Relaxed point defects in CSiN4Zr4 (R3m)

Each is one defect in a periodic cell, named by the atoms that it adds and removes. Nearby atoms may have rearranged, and its site needn't be the most stable one. Unless it was free, the lattice is the bulk crystal's, which may come from another functional.

Cu in place of one Zr atom (C9CuN36Si9Zr35), relaxed in r2SCAN:
90
Lattice="-3.2006 3.6958 13.3357 -8.0016 -4.6197 13.3357 -1.6003 -0.9239 26.6713" pbc="T T T"
Zr -1.598 -0.923 3.607
Zr -3.189 -1.841 6.265
Zr -1.597 0.915 6.265
Zr -1.597 -0.922 8.99
N -3.203 -1.849 10.281
N -1.597 0.932 10.281
Zr -4.822 -2.784 11.647
Zr -3.192 -0.001 11.666
C -8.001 -4.619 13.385
C -6.398 -1.843 13.385
C -3.196 -1.845 13.387
C -4.794 0.923 13.389
Si -6.398 -3.694 14.024
Si -4.796 -0.927 14.029
Si -1.597 -0.922 14.033
Si -3.192 1.85 14.027
N -6.397 -3.694 15.745
N -3.198 1.848 15.748
N -4.799 -0.925 15.75
N -1.597 -0.922 15.751
Zr -4.8 -2.771 16.947
Zr -7.999 -2.768 16.953
Zr -6.402 -0.002 16.954
Zr -3.197 -0.001 16.955
N -7.998 -4.618 18.208
N -6.395 -1.849 18.216
N -3.203 -1.849 18.216
N -4.799 0.924 18.209
Zr -6.397 -3.693 19.624
Zr -8.006 -0.918 19.621
Zr -4.798 -0.924 19.625
Zr -1.59 -0.918 19.621
Zr -3.206 1.855 19.6
N -7.996 -4.616 21.058
N -6.406 -1.841 21.063
N -3.19 -1.842 21.063
N -4.798 0.923 21.058
Zr -4.798 -2.77 22.375
Zr -8.027 -2.716 22.366
Zr -6.459 0 22.367
Zr -3.136 0 22.366
N -6.402 -3.697 23.622
N -4.797 -0.917 23.622
N -3.192 1.846 23.616
N -7.962 -0.943 23.671
N -1.634 -0.943 23.672
Zr -8.004 -4.621 25.001
Zr -6.381 -1.856 25.031
Zr -3.215 -1.856 25.031
Zr -9.599 -1.817 24.982
Zr -4.798 0.932 25.001
C -9.599 -3.696 26.721
C -6.402 -3.696 26.723
C -7.996 -0.924 26.721
C -4.798 -0.917 26.725
Si -8.004 -2.769 27.362
Si -4.799 -2.771 27.368
Si -6.402 0.006 27.365
Si -3.194 0.006 27.363
N -8 -2.773 29.083
N -4.8 -2.771 29.085
N -6.401 0.003 29.086
N -3.199 0.003 29.083
Zr -7.999 -4.619 30.28
Zr -9.598 -1.848 30.288
Zr -6.403 -1.847 30.29
Zr -4.8 0.927 30.291
N -9.604 -3.692 31.547
N -6.395 -3.692 31.547
N -4.8 -0.922 31.545
N -8 -0.918 31.552
Zr -7.999 -2.778 32.957
Zr -6.4 0.003 32.96
N -9.656 -3.661 34.35
N -6.34 -3.661 34.349
N -7.998 -0.932 34.399
N -4.801 -0.921 34.393
Cu -7.998 -4.617 35.236
Zr -9.566 -1.898 35.702
Zr -6.431 -1.898 35.702
Zr -4.769 0.98 35.702
N -7.998 -2.729 37.007
N -6.393 -0.001 36.958
Zr -9.573 -3.709 38.318
Zr -7.998 -0.902 38.367
C -11.201 -2.769 40.057
Si -9.601 -1.851 40.698
N -9.602 -1.846 42.418
N -11.2 -2.775 44.883
N -11.199 -2.836 47.685

Cu in place of one Si atom (C9CuN36Si8Zr36), relaxed in r2SCAN:
90
Lattice="-3.2006 3.6958 13.3357 -8.0016 -4.6197 13.3357 -1.6003 -0.9239 26.6713" pbc="T T T"
Zr -1.599 -0.923 3.612
Zr -3.198 -1.847 6.285
Zr -1.597 0.928 6.285
Zr -1.595 -0.921 9.01
N -3.188 -1.841 10.291
N -1.596 0.916 10.292
Zr -4.822 -2.784 11.724
Zr -3.189 -0.005 11.674
C -3.199 -1.847 13.38
C -4.798 0.926 13.368
Cu -6.397 -3.693 13.929
Si -4.833 -0.914 14.015
Si -1.598 -0.922 14.031
Si -3.222 1.875 14.017
N -4.8 -0.909 15.743
N -3.21 1.842 15.744
N -1.599 -0.923 15.753
N -6.4 -3.695 15.888
Zr -7.975 -2.786 16.891
Zr -4.825 -2.786 16.891
Zr -6.4 0.001 16.946
Zr -3.2 0.001 16.947
N -8 -4.619 18.216
N -6.398 -1.846 18.218
N -3.2 -1.848 18.216
N -4.799 0.925 18.214
Zr -6.4 -3.695 19.625
Zr -7.998 -0.924 19.623
Zr -4.797 -0.921 19.624
Zr -1.599 -0.923 19.633
Zr -3.195 1.848 19.621
N -8.001 -4.62 21.06
N -6.4 -1.84 21.058
N -3.194 -1.844 21.059
N -4.797 0.925 21.062
Zr -4.799 -2.771 22.348
Zr -8.002 -2.768 22.364
Zr -6.402 0.005 22.368
Zr -3.192 0.007 22.369
N -6.409 -3.7 23.615
N -8.006 -0.918 23.628
N -4.798 -0.91 23.613
N -1.589 -0.917 23.629
N -3.206 1.855 23.627
Zr -8.008 -4.623 25.009
Zr -6.384 -1.854 24.985
Zr -3.212 -1.855 24.985
Zr -4.799 0.937 25.01
Zr -9.598 -1.817 25.06
C -7.859 -1.004 26.612
C -1.737 -1.003 26.612
C -9.599 -3.692 26.716
C -6.399 -3.695 26.704
C -4.798 -0.922 26.704
Si -4.799 -2.77 27.355
Si -7.975 -2.745 27.352
Si -6.409 -0.032 27.351
Si -3.187 -0.032 27.352
N -7.989 -2.777 29.08
N -4.8 -2.771 29.08
N -6.388 -0.006 29.079
N -3.21 -0.006 29.08
Zr -9.601 -1.817 30.227
Zr -8 -4.619 30.283
Zr -6.4 -1.847 30.282
Zr -4.8 0.924 30.283
N -4.799 -0.923 31.55
N -9.598 -3.695 31.552
N -6.401 -3.695 31.551
N -7.998 -0.923 31.553
Zr -8 -2.769 32.959
Zr -6.397 0.002 32.959
N -9.599 -3.693 34.394
N -6.398 -3.694 34.396
N -7.994 -0.927 34.394
N -4.798 -0.921 34.398
Zr -7.999 -4.618 35.68
Zr -6.397 -1.851 35.704
Zr -9.599 -1.85 35.7
Zr -4.791 0.928 35.704
N -6.387 -0.004 36.949
N -7.999 -2.779 36.963
Zr -7.998 -0.906 38.321
Zr -9.573 -3.708 38.396
C -7.999 -2.608 39.947
C -11.198 -2.771 40.051
Si -9.565 -1.838 40.688
N -9.6 -1.834 42.415
N -11.199 -2.769 44.887
N -11.199 -2.771 47.729

Cu in place of one C atom (C8CuN36Si9Zr36), relaxed in r2SCAN:
90
Lattice="-3.2006 3.6958 13.3357 -8.0016 -4.6197 13.3357 -1.6003 -0.9239 26.6713" pbc="T T T"
Zr -1.597 -0.922 3.591
Zr -3.197 -1.846 6.266
Zr -1.597 0.926 6.271
Zr -1.6 -0.924 8.998
N -3.197 -1.846 10.266
N -1.601 0.909 10.273
Zr -4.783 -2.761 11.641
Zr -3.197 -0.016 11.641
Cu -7.999 -4.618 13.429
C -6.348 -1.777 13.368
C -3.197 -1.846 13.384
C -4.834 0.848 13.369
C -1.562 0.848 13.369
Si -6.213 -3.587 14.01
Si -4.801 -0.92 14.037
Si -1.593 -0.92 14.038
Si -3.198 1.635 14.01
N -6.367 -3.676 15.744
N -3.199 1.812 15.744
N -4.792 -0.926 15.757
N -1.603 -0.926 15.758
Zr -7.999 -2.772 16.926
Zr -6.397 0.001 16.95
Zr -4.793 -2.767 16.957
Zr -3.198 -0.004 16.958
N -7.998 -4.618 18.188
N -6.404 -1.847 18.202
N -3.199 -1.847 18.22
N -4.801 0.929 18.203
Zr -6.4 -3.695 19.608
Zr -8 -0.924 19.611
Zr -4.799 -0.922 19.617
Zr -1.596 -0.922 19.624
Zr -3.197 1.85 19.607
N -7.994 -4.616 21.045
N -4.792 0.922 21.047
N -6.4 -1.852 21.05
N -3.197 -1.846 21.061
Zr -6.399 0.005 22.337
Zr -8.004 -2.767 22.354
Zr -4.793 -2.768 22.356
Zr -3.191 -0.002 22.372
N -6.399 -3.694 23.62
N -7.987 -0.911 23.609
N -4.809 -0.91 23.609
N -1.598 -0.922 23.645
N -3.214 1.854 23.608
Zr -8.006 -4.622 25.003
Zr -9.552 -1.872 25.046
Zr -3.244 -1.873 25.046
Zr -6.398 -1.837 25.004
Zr -4.813 0.935 24.977
C -6.399 -3.694 26.727
C -7.914 -0.914 26.704
C -4.883 -0.914 26.704
C -3.247 1.918 26.705
Si -3.384 0.109 27.346
Si -7.989 -2.777 27.363
Si -4.808 -2.776 27.363
Si -6.398 -0.002 27.373
N -8.002 -2.769 29.078
N -4.796 -2.769 29.078
N -6.399 0.009 29.093
N -3.23 0.019 29.079
Zr -8.001 -4.62 30.287
Zr -9.6 -1.846 30.262
Zr -6.398 -1.844 30.285
Zr -4.803 0.928 30.294
N -9.596 -3.689 31.539
N -6.399 -3.695 31.539
N -8.002 -0.927 31.538
N -4.797 -0.926 31.539
Zr -8.001 -2.771 32.946
Zr -6.399 0 32.953
N -9.599 -3.694 34.394
N -6.405 -3.698 34.383
N -8.005 -0.92 34.386
N -4.798 -0.915 34.382
Zr -8.005 -4.622 35.708
Zr -9.599 -1.853 35.689
Zr -6.396 -1.849 35.673
Zr -4.798 0.933 35.708
N -7.983 -2.765 36.945
N -6.393 -0.014 36.944
Zr -7.991 -0.927 38.339
Zr -9.598 -3.64 38.381
Si -9.6 -1.835 40.698
N -9.599 -1.85 42.414
N -11.194 -2.77 44.875
N -11.2 -2.77 47.729

Cu in place of one N atom (C9CuN35Si9Zr36), relaxed in r2SCAN:
90
Lattice="-3.2006 3.6958 13.3357 -8.0016 -4.6197 13.3357 -1.6003 -0.9239 26.6713" pbc="T T T"
Zr -1.589 -0.917 3.656
Zr -3.189 -1.841 6.288
Zr -1.596 0.926 6.306
Zr -1.586 -0.916 9.007
N -3.18 -1.836 10.28
N -1.585 0.928 10.288
Zr -4.768 -2.753 11.643
Zr -3.181 0.003 11.661
C -6.37 -1.79 13.372
C -3.183 -1.838 13.386
C -4.794 0.917 13.389
Si -6.282 -3.627 13.799
Si -4.772 -0.91 14.021
Si -1.584 -0.914 14.024
Si -3.194 1.783 13.973
Cu -7.606 -4.391 15.283
N -4.787 -0.932 15.743
N -1.582 -0.914 15.746
N -3.168 1.884 15.719
Zr -6.385 0.014 16.94
Zr -3.187 0.019 16.936
Zr -4.733 -2.733 16.975
Zr -8.024 -2.69 17.109
N -6.368 -1.821 18.227
N -3.203 -1.849 18.205
N -4.785 0.929 18.217
N -8 -4.619 18.278
Zr -6.387 -3.687 19.639
Zr -7.986 -0.903 19.635
Zr -4.793 -0.914 19.62
Zr -1.599 -0.923 19.624
Zr -3.197 1.851 19.642
N -7.985 -4.61 21.064
N -6.388 -1.842 21.054
N -3.188 -1.841 21.054
N -4.785 0.928 21.052
Zr -6.383 0.007 22.338
Zr -7.986 -2.764 22.357
Zr -4.785 -2.763 22.352
Zr -3.188 0.007 22.351
N -6.387 -3.687 23.628
N -7.987 -0.912 23.619
N -4.788 -0.912 23.622
N -1.581 -0.913 23.622
N -3.189 1.859 23.624
Zr -7.986 -4.611 25.017
Zr -9.583 -1.839 25.01
Zr -6.381 -1.839 25.009
Zr -3.193 -1.844 25.008
Zr -4.788 0.939 24.996
C -9.579 -3.694 26.724
C -6.39 -3.689 26.748
C -7.935 -0.926 26.707
C -4.803 -0.915 26.724
Si -3.253 0.038 27.309
Si -7.987 -2.767 27.378
Si -4.79 -2.766 27.367
Si -6.374 0.017 27.357
N -4.773 -2.756 29.087
N -8.002 -2.746 29.1
N -6.401 0.017 29.079
N -3.153 0.01 29.054
Zr -7.98 -4.607 30.276
Zr -6.382 -1.841 30.276
Zr -4.778 0.926 30.271
Zr -9.542 -1.908 30.444
N -9.59 -3.72 31.579
N -6.382 -3.685 31.552
N -7.962 -0.909 31.563
N -4.789 -0.913 31.553
Zr -7.975 -2.769 32.971
Zr -6.389 0.002 32.955
N -9.589 -3.69 34.394
N -6.385 -3.687 34.385
N -7.99 -0.915 34.39
N -4.789 -0.912 34.388
Zr -7.989 -4.613 35.672
Zr -9.587 -1.838 35.692
Zr -6.386 -1.836 35.673
Zr -4.788 0.931 35.687
N -7.984 -2.766 36.954
N -6.385 0.005 36.957
Zr -9.584 -3.684 38.346
Zr -7.984 -0.911 38.345
C -4.842 2.747 39.988
C -11.189 -2.753 40.06
Si -9.59 -1.837 40.713
N -9.579 -1.861 42.436
N -11.217 -2.749 44.915
N -11.191 -2.764 47.729
